Relaxed structures: P63/mmc Zn(0001) on P213 RhSi(110)

10 cells of Zn(0001) on 2 of RhSi(110), with [1-100] along [001]; the film is strained by +2.8% and +0.7% in the plane and −4.0% along its normal. The learned potential PET-MAD placed the film on the substrate, for up to three pairs of terminations. DFT then relaxed up to 6 Å on each side of the interface, with the rest of the substrate held and the rest of the film rigid, and the same atoms of each slab alone.

The interface (Rh32Si32Zn50), relaxed in r2SCAN+rVV10:
114
Lattice="4.6776 0 0 0 13.2302 0 0 0 38.4" pbc="T T F"
Si 2.807 6.529 7.587
Si 2.807 13.144 7.587
Rh 0.487 5.916 8.114
Rh 0.487 12.531 8.114
Si 1.812 3.903 8.199
Si 1.812 10.518 8.199
Rh 4.106 3.37 8.802
Rh 4.106 9.985 8.802
Rh 1.847 1.649 8.985
Rh 1.847 8.264 8.985
Si 4.237 1.096 9.522
Si 4.237 7.711 9.522
Rh 2.77 5.67 9.806
Rh 2.77 12.286 9.806
Si 0.398 4.977 10.326
Si 0.398 11.592 10.326
Si 2.746 3.285 10.743
Si 2.746 9.9 10.743
Si 1.883 0.624 11.355
Rh 0.469 2.641 11.363
Si 1.883 7.239 11.355
Rh 0.469 9.256 11.363
Rh 4.216 6.609 12.012
Rh 4.216 13.224 12.012
Rh 1.875 4.952 12.385
Rh 1.875 11.567 12.385
Rh 2.792 2.294 12.99
Si 4.247 4.353 12.99
Rh 2.792 8.909 12.99
Si 4.247 10.968 12.99
Si 0.43 1.654 13.599
Si 0.43 8.269 13.599
Si 2.769 0 14.035
Si 2.769 6.615 14.035
Si 1.908 3.916 14.644
Rh 0.453 5.975 14.644
Si 1.908 10.531 14.644
Rh 0.453 12.59 14.644
Rh 4.216 3.31 15.278
Rh 4.215 9.917 15.301
Rh 1.876 1.657 15.656
Rh 1.868 8.266 15.672
Si 4.233 1.051 16.259
Rh 2.801 5.619 16.271
Si 4.228 7.658 16.297
Rh 2.809 12.224 16.28
Si 0.39 4.97 16.871
Si 0.446 11.579 16.872
Si 2.76 3.278 17.347
Si 2.75 9.888 17.372
Rh 0.438 2.611 17.942
Si 1.926 0.59 17.985
Si 1.896 7.205 17.995
Rh 0.428 9.231 17.974
Rh 4.224 13.22 18.547
Rh 4.156 6.609 18.629
Rh 1.758 4.931 18.813
Rh 1.81 11.561 18.881
Si 4.195 10.979 19.464
Si 4.164 4.375 19.564
Rh 2.826 2.348 19.684
Rh 2.789 8.951 19.776
Si 0.398 1.576 20.109
Si 0.457 8.168 20.137
Zn 2.456 6.525 20.73
Zn 3.019 13.173 20.803
Zn 1.748 4.044 21.298
Zn 0.811 12.296 21.282
Zn 0.079 5.796 21.723
Zn 3.556 10.837 21.883
Zn 4.013 2.997 22.01
Zn 1.432 9.519 22.02
Zn 1.635 1.57 22.136
Zn 3.779 8.205 22.173
Zn 2.416 5.774 23.259
Zn 4.666 12.259 23.869
Zn 2.392 0.287 24.128
Zn 0.036 1.644 24.149
Zn 2.423 3.135 24.092
Zn 0.091 4.372 24.11
Zn 2.309 10.923 24.125
Zn 0.089 6.915 24.176
Zn 2.356 8.197 24.249
Zn 0.029 9.589 24.18
Zn 3.935 0.327 26.333
Zn 1.596 1.65 26.333
Zn 3.935 2.973 26.333
Zn 1.596 4.296 26.333
Zn 3.935 5.619 26.333
Zn 1.596 6.942 26.333
Zn 3.935 8.265 26.333
Zn 1.596 9.588 26.333
Zn 3.935 10.911 26.333
Zn 1.596 12.234 26.333
Zn 2.369 0.327 28.566
Zn 0.03 1.65 28.566
Zn 2.369 2.973 28.566
Zn 0.03 4.296 28.566
Zn 2.369 5.619 28.566
Zn 0.03 6.942 28.566
Zn 2.369 8.265 28.566
Zn 0.03 9.588 28.566
Zn 2.369 10.911 28.566
Zn 0.03 12.234 28.566
Zn 3.93 0.331 30.887
Zn 1.591 1.655 30.887
Zn 3.93 2.978 30.887
Zn 1.591 4.301 30.887
Zn 3.93 5.624 30.887
Zn 1.591 6.947 30.887
Zn 3.93 8.27 30.887
Zn 1.591 9.593 30.887
Zn 3.93 10.916 30.887
Zn 1.591 12.239 30.887

The strained slab of P63/mmc Zn(0001) alone (Zn50), relaxed in r2SCAN+rVV10:
50
Lattice="4.6776 0 0 0 13.2302 0 0 0 22.4" pbc="T T F"
Zn 3.928 0.338 6.647
Zn 1.589 1.661 6.647
Zn 3.928 2.983 6.647
Zn 1.589 4.307 6.647
Zn 3.928 5.63 6.647
Zn 1.589 6.953 6.647
Zn 3.928 8.276 6.647
Zn 1.589 9.599 6.647
Zn 3.928 10.922 6.647
Zn 1.589 12.245 6.647
Zn 2.368 0.333 8.968
Zn 0.029 1.656 8.968
Zn 2.368 2.979 8.968
Zn 0.029 4.302 8.968
Zn 2.368 5.625 8.968
Zn 0.029 6.948 8.968
Zn 2.368 8.271 8.968
Zn 0.029 9.594 8.968
Zn 2.368 10.917 8.968
Zn 0.029 12.241 8.968
Zn 3.934 0.333 11.199
Zn 1.595 1.655 11.199
Zn 3.934 2.979 11.199
Zn 1.595 4.302 11.199
Zn 3.934 5.625 11.199
Zn 1.595 6.948 11.199
Zn 3.934 8.271 11.199
Zn 1.595 9.594 11.199
Zn 3.934 10.917 11.199
Zn 1.595 12.24 11.199
Zn 2.368 0.333 13.432
Zn 0.029 1.656 13.432
Zn 2.368 2.979 13.432
Zn 0.029 4.302 13.432
Zn 2.368 5.625 13.432
Zn 0.029 6.948 13.432
Zn 2.368 8.271 13.432
Zn 0.029 9.594 13.432
Zn 2.368 10.917 13.432
Zn 0.029 12.24 13.432
Zn 3.929 0.337 15.753
Zn 1.59 1.66 15.753
Zn 3.929 2.983 15.753
Zn 1.59 4.306 15.753
Zn 3.929 5.63 15.753
Zn 1.59 6.952 15.753
Zn 3.929 8.275 15.753
Zn 1.59 9.598 15.753
Zn 3.929 10.922 15.753
Zn 1.59 12.245 15.753
